Relaxed structures from a DFT study of Al(Me-amd)I2 adsorbed on Al/Ni-terminated NiAl(110)

They can include metastable forms and reference structures, such as a clean host or a free molecule. Learned potentials proposed many of the starting structures, and made any amorphous part.

A slab (Al33C4H9I2N2Ni32), relaxed in rev-vdW-DF2 with the first 32 atoms held:
82
Lattice="9.9787 0 0 -3.3262 9.408 0 0 0 25" pbc="T T F"
Ni 0 0 6
Al 2.495 0 6
Ni 4.989 0 6
Al 7.484 0 6
Al -0.832 2.352 6
Ni 1.663 2.352 6
Al 4.158 2.352 6
Ni 6.652 2.352 6
Ni -1.663 4.704 6
Al 0.832 4.704 6
Ni 3.326 4.704 6
Al 5.821 4.704 6
Al -2.495 7.056 6
Ni 0 7.056 6
Al 2.495 7.056 6
Ni 4.989 7.056 6
Al 0.832 1.176 8.037
Ni 3.326 1.176 8.037
Al 5.821 1.176 8.037
Ni 8.316 1.176 8.037
Ni 0 3.528 8.037
Al 2.495 3.528 8.037
Ni 4.989 3.528 8.037
Al 7.484 3.528 8.037
Al -0.832 5.88 8.037
Ni 1.663 5.88 8.037
Al 4.158 5.88 8.037
Ni 6.653 5.88 8.037
Ni -1.663 8.232 8.037
Al 0.832 8.232 8.037
Ni 3.326 8.232 8.037
Al 5.821 8.232 8.037
Al 7.489 0 10.039
Al -0.828 2.345 10.04
Al 0.831 4.708 10.039
Ni -0.016 7.069 10.031
Al 2.487 7.055 10.04
Ni -3.307 9.396 10.032
Al 2.516 0.029 10.072
Ni 4.991 -0.001 10.06
Al 4.147 2.336 10.106
Ni 1.664 2.353 10.058
Ni 6.642 2.363 10.055
Ni 3.341 4.696 10.056
Al 5.822 4.705 10.059
Ni 8.304 4.703 10.059
Ni 4.994 7.044 10.059
Al 7.476 7.044 10.056
Ni 8.31 1.16 11.973
Ni 0.015 3.535 11.977
Ni 4.997 3.537 12.008
Ni 1.652 5.866 11.975
Ni 6.663 5.893 12.019
Ni -1.652 8.243 11.991
Ni 3.331 8.246 11.976
Al 0.785 1.18 12.116
Ni 3.316 1.155 12.137
Al 5.844 1.16 12.132
Al 2.476 3.541 12.133
Al 7.556 3.481 12.113
Al -0.811 5.889 12.14
Al 4.092 5.93 12.113
Al 0.853 8.184 12.118
Al 5.825 8.252 12.142
I 5.813 4.671 14.3
Al -1.492 8.495 14.255
I 3.368 1.167 14.997
H 8.863 0.416 15.24
H 0.575 6.025 15.255
N -2.922 8.439 15.544
N -1.164 7.119 15.565
H -0.77 5.052 15.878
C -0.28 6.04 15.946
H 4.964 8.274 15.883
C 5.787 9.009 15.934
C -2.333 7.403 16.155
H 9.144 0.019 16.956
H 0.112 6.168 16.97
H 5.991 6.597 17.256
C 7.082 6.692 17.342
H 7.523 5.695 17.458
H 7.294 7.274 18.254

A slab (Al33C4H9I2N2Ni32), relaxed in rev-vdW-DF2 with the first 32 atoms held:
82
Lattice="9.9787 0 0 -3.3262 9.408 0 0 0 25" pbc="T T F"
Ni 0 0 6
Al 2.495 0 6
Ni 4.989 0 6
Al 7.484 0 6
Al -0.832 2.352 6
Ni 1.663 2.352 6
Al 4.158 2.352 6
Ni 6.652 2.352 6
Ni -1.663 4.704 6
Al 0.832 4.704 6
Ni 3.326 4.704 6
Al 5.821 4.704 6
Al -2.495 7.056 6
Ni 0 7.056 6
Al 2.495 7.056 6
Ni 4.989 7.056 6
Al 0.832 1.176 8.037
Ni 3.326 1.176 8.037
Al 5.821 1.176 8.037
Ni 8.316 1.176 8.037
Ni 0 3.528 8.037
Al 2.495 3.528 8.037
Ni 4.989 3.528 8.037
Al 7.484 3.528 8.037
Al -0.832 5.88 8.037
Ni 1.663 5.88 8.037
Al 4.158 5.88 8.037
Ni 6.653 5.88 8.037
Ni -1.663 8.232 8.037
Al 0.832 8.232 8.037
Ni 3.326 8.232 8.037
Al 5.821 8.232 8.037
Al 9.143 2.359 10.039
Al 0.827 4.705 10.038
Ni 8.298 4.716 10.031
Ni 5.006 7.042 10.032
Al 2.502 7.057 10.041
Al 4.158 9.403 10.039
Ni 0.011 0 10.059
Al 2.493 -0.001 10.059
Ni 4.974 0.009 10.056
Ni 1.674 2.341 10.055
Ni 6.652 2.35 10.055
Al 4.168 2.369 10.107
Ni 3.326 4.706 10.061
Al 5.8 4.675 10.072
Al -2.487 7.067 10.057
Ni -0.004 7.068 10.059
Ni 3.318 1.167 12.008
Ni 8.301 1.168 11.977
Ni 0.006 3.544 11.971
Ni 1.659 5.866 11.976
Ni 6.64 5.868 11.992
Ni -1.674 8.218 12.02
Ni 3.336 8.246 11.976
Al 0.759 1.223 12.113
Al 5.84 1.164 12.134
Al 2.471 3.544 12.131
Al 7.531 3.521 12.109
Ni 4.999 3.552 12.139
Al -0.836 5.86 12.144
Al 4.137 5.929 12.123
Al 0.897 8.182 12.113
Al 5.8 8.222 12.141
I 2.504 0.033 14.3
Al 6.515 5.565 14.254
I 4.905 3.547 15
H -0.551 4.075 15.132
H 4.613 8.119 15.343
N 7.983 5.522 15.502
N 6.297 6.929 15.597
C -0.77 4.853 15.876
H 0.094 5.541 15.891
H 6.039 9.019 15.895
C 5.494 8.063 15.997
C 7.464 6.574 16.149
H -0.848 4.37 16.866
H 5.137 7.971 17.038
H -0.798 7.362 17.156
C -1.875 7.23 17.329
H -2.327 8.205 17.543
H -1.99 6.586 18.215

A slab (Al33C4H9I2N2Ni32), relaxed in rev-vdW-DF2 with the first 32 atoms held:
82
Lattice="9.9787 0 0 -3.3262 9.408 0 0 0 25" pbc="T T F"
Ni 0 0 6
Al 2.495 0 6
Ni 4.989 0 6
Al 7.484 0 6
Al -0.832 2.352 6
Ni 1.663 2.352 6
Al 4.158 2.352 6
Ni 6.652 2.352 6
Ni -1.663 4.704 6
Al 0.832 4.704 6
Ni 3.326 4.704 6
Al 5.821 4.704 6
Al -2.495 7.056 6
Ni 0 7.056 6
Al 2.495 7.056 6
Ni 4.989 7.056 6
Al 0.832 1.176 8.037
Ni 3.326 1.176 8.037
Al 5.821 1.176 8.037
Ni 8.316 1.176 8.037
Ni 0 3.528 8.037
Al 2.495 3.528 8.037
Ni 4.989 3.528 8.037
Al 7.484 3.528 8.037
Al -0.832 5.88 8.037
Ni 1.663 5.88 8.037
Al 4.158 5.88 8.037
Ni 6.653 5.88 8.037
Ni -1.663 8.232 8.037
Al 0.832 8.232 8.037
Ni 3.326 8.232 8.037
Al 5.821 8.232 8.037
Al 7.502 0.007 10.038
Ni 1.662 2.36 10.024
Al 4.161 2.354 10.04
Ni -1.656 4.688 10.017
Al 0.84 4.708 10.041
Ni 3.331 4.697 10.025
Al 5.83 4.694 10.032
Al -2.478 7.034 10.035
Ni 4.985 7.047 10.021
Al -0.816 9.405 10.032
Ni 0.002 0 10.066
Ni 6.642 2.32 10.057
Al 9.144 2.331 10.09
Ni 0.031 7.074 10.057
Al 2.502 7.05 10.062
Ni 1.689 9.399 10.143
Ni 3.315 1.181 11.923
Ni -1.61 8.215 11.93
Ni 5 3.541 11.954
Ni 0.047 3.551 11.958
Ni 6.678 5.824 11.958
Ni 1.683 5.868 11.97
Ni 3.428 8.221 11.97
Ni 8.3 1.07 12.065
Al 7.51 3.507 12.104
Al -0.812 5.864 12.122
Al 5.903 8.13 12.086
Al 0.873 1.163 12.15
Al 2.519 3.523 12.172
Al 4.174 5.863 12.174
Al 5.768 1.211 12.295
Al 0.916 8.228 12.412
Al 3.886 9.031 14.119
N 0.808 8.579 14.395
N 5.694 0.912 14.494
H 6.923 2.608 14.709
H -0.016 6.675 14.651
I 9.473 1.038 14.919
C 4.611 0.216 15.031
H 5.217 2.915 15.075
C -0.085 7.666 15.125
H -1.136 7.996 15.075
C 6.031 2.181 15.182
I 3.857 7.319 16.057
H 6.263 2.02 16.246
H 0.231 7.549 16.17
C 4.031 0.678 16.335
H 3.861 1.763 16.305
H 3.076 0.191 16.547
H 4.728 0.475 17.165

A slab (Al33C4H9I2N2Ni32), relaxed in rev-vdW-DF2 with the first 32 atoms held:
82
Lattice="9.9787 0 0 -3.3262 9.408 0 0 0 25" pbc="T T F"
Ni 0 0 6
Al 2.495 0 6
Ni 4.989 0 6
Al 7.484 0 6
Al -0.832 2.352 6
Ni 1.663 2.352 6
Al 4.158 2.352 6
Ni 6.652 2.352 6
Ni -1.663 4.704 6
Al 0.832 4.704 6
Ni 3.326 4.704 6
Al 5.821 4.704 6
Al -2.495 7.056 6
Ni 0 7.056 6
Al 2.495 7.056 6
Ni 4.989 7.056 6
Al 0.832 1.176 8.037
Ni 3.326 1.176 8.037
Al 5.821 1.176 8.037
Ni 8.316 1.176 8.037
Ni 0 3.528 8.037
Al 2.495 3.528 8.037
Ni 4.989 3.528 8.037
Al 7.484 3.528 8.037
Al -0.832 5.88 8.037
Ni 1.663 5.88 8.037
Al 4.158 5.88 8.037
Ni 6.653 5.88 8.037
Ni -1.663 8.232 8.037
Al 0.832 8.232 8.037
Ni 3.326 8.232 8.037
Al 5.821 8.232 8.037
Al 2.484 0.001 10.028
Ni 4.988 0.001 10.029
Al 7.479 0.002 10.043
Ni 9.968 0.002 10.018
Ni 6.658 2.349 10.015
Al 5.813 4.709 10.029
Ni 0.021 7.057 10.032
Al 2.505 7.065 10.039
Ni 4.994 7.064 10.025
Al 7.481 7.059 10.043
Al -0.815 2.366 10.096
Ni 1.68 2.386 10.115
Al 4.16 2.36 10.06
Al 0.805 4.674 10.068
Ni 3.286 4.691 10.091
Ni 8.311 4.692 10.063
Ni 3.305 1.149 11.937
Ni 5.015 3.557 11.95
Ni 8.283 1.143 11.968
Ni 1.646 5.871 11.956
Ni 6.643 5.874 11.966
Ni -1.666 8.245 11.954
Ni 3.326 8.249 11.973
Al 0.805 1.153 12.113
Al 5.809 1.185 12.144
Ni 0.017 3.544 12.132
Al 7.458 3.513 12.133
Al -0.859 5.925 12.086
Al 4.161 5.905 12.121
Al 0.834 8.227 12.178
Al 5.822 8.227 12.169
Al 2.575 3.538 12.502
H 2.779 1.281 14.216
Al 1.372 5.793 14.236
N 3.043 3.355 14.462
C 3.232 1.982 14.937
I -0.309 3.747 14.926
H 4.293 1.698 15.03
N 3.045 5.561 15.12
H 3.412 7.624 15.193
C 3.526 4.317 15.256
I 0.243 7.77 15.524
H 4.833 6.632 15.56
C 3.746 6.71 15.705
H 5.471 3.577 15.78
H 2.729 1.828 15.908
C 4.582 4 16.278
H 3.522 6.825 16.778
H 4.883 4.879 16.853
H 4.212 3.24 16.981

A slab (Al33C4H9I2N2Ni32), relaxed in rev-vdW-DF2 with the first 32 atoms held:
82
Lattice="9.9787 0 0 -3.3262 9.408 0 0 0 25" pbc="T T F"
Ni 0 0 6
Al 2.495 0 6
Ni 4.989 0 6
Al 7.484 0 6
Al -0.832 2.352 6
Ni 1.663 2.352 6
Al 4.158 2.352 6
Ni 6.652 2.352 6
Ni -1.663 4.704 6
Al 0.832 4.704 6
Ni 3.326 4.704 6
Al 5.821 4.704 6
Al -2.495 7.056 6
Ni 0 7.056 6
Al 2.495 7.056 6
Ni 4.989 7.056 6
Al 0.832 1.176 8.037
Ni 3.326 1.176 8.037
Al 5.821 1.176 8.037
Ni 8.316 1.176 8.037
Ni 0 3.528 8.037
Al 2.495 3.528 8.037
Ni 4.989 3.528 8.037
Al 7.484 3.528 8.037
Al -0.832 5.88 8.037
Ni 1.663 5.88 8.037
Al 4.158 5.88 8.037
Ni 6.653 5.88 8.037
Ni -1.663 8.232 8.037
Al 0.832 8.232 8.037
Ni 3.326 8.232 8.037
Al 5.821 8.232 8.037
Al 2.49 0.003 10.046
Al 4.154 2.349 10.047
Al 9.148 2.34 10.049
Ni 6.658 2.353 10.029
Al 0.841 4.716 10.04
Al 5.822 4.71 10.042
Al -2.495 7.055 10.044
Ni 0.008 7.065 10.018
Al 2.502 7.057 10.048
Ni 4.989 7.055 10.018
Ni 1.661 9.406 10.021
Ni 0.004 0.01 10.062
Ni 1.662 2.379 10.099
Ni 3.31 4.682 10.069
Ni 8.321 4.682 10.06
Al 4.154 9.401 10.052
Ni 3.323 1.172 11.947
Ni 5.002 3.525 11.933
Ni 8.307 1.158 11.964
Ni 0.011 3.541 11.968
Ni 1.672 5.893 11.959
Ni 6.658 5.879 11.962
Ni -1.666 8.23 11.966
Ni 3.322 8.224 11.984
Al 5.82 1.166 12.132
Al -0.825 5.895 12.105
Al 4.164 5.883 12.134
Al 0.835 1.171 12.245
Al 7.486 3.524 12.214
Al 0.831 8.236 12.151
Al 5.812 8.214 12.154
Al 2.501 3.521 12.498
Al -0.017 3.557 14.279
N 2.718 3.524 14.485
H 3.655 1.657 14.594
H 4.792 3.014 14.755
C 3.781 2.663 15.024
N 1.026 4.872 15.211
I 0.367 1.129 15.311
I 7.52 4.044 15.276
C 2.313 4.541 15.271
H -0.481 6.301 15.498
H 1.165 6.977 15.464
C 0.557 6.123 15.803
H 3.327 6.334 15.785
H 3.7 2.575 16.118
H 4.266 4.868 16.137
C 3.26 5.296 16.156
H 0.584 6.08 16.904
H 2.9 5.348 17.195
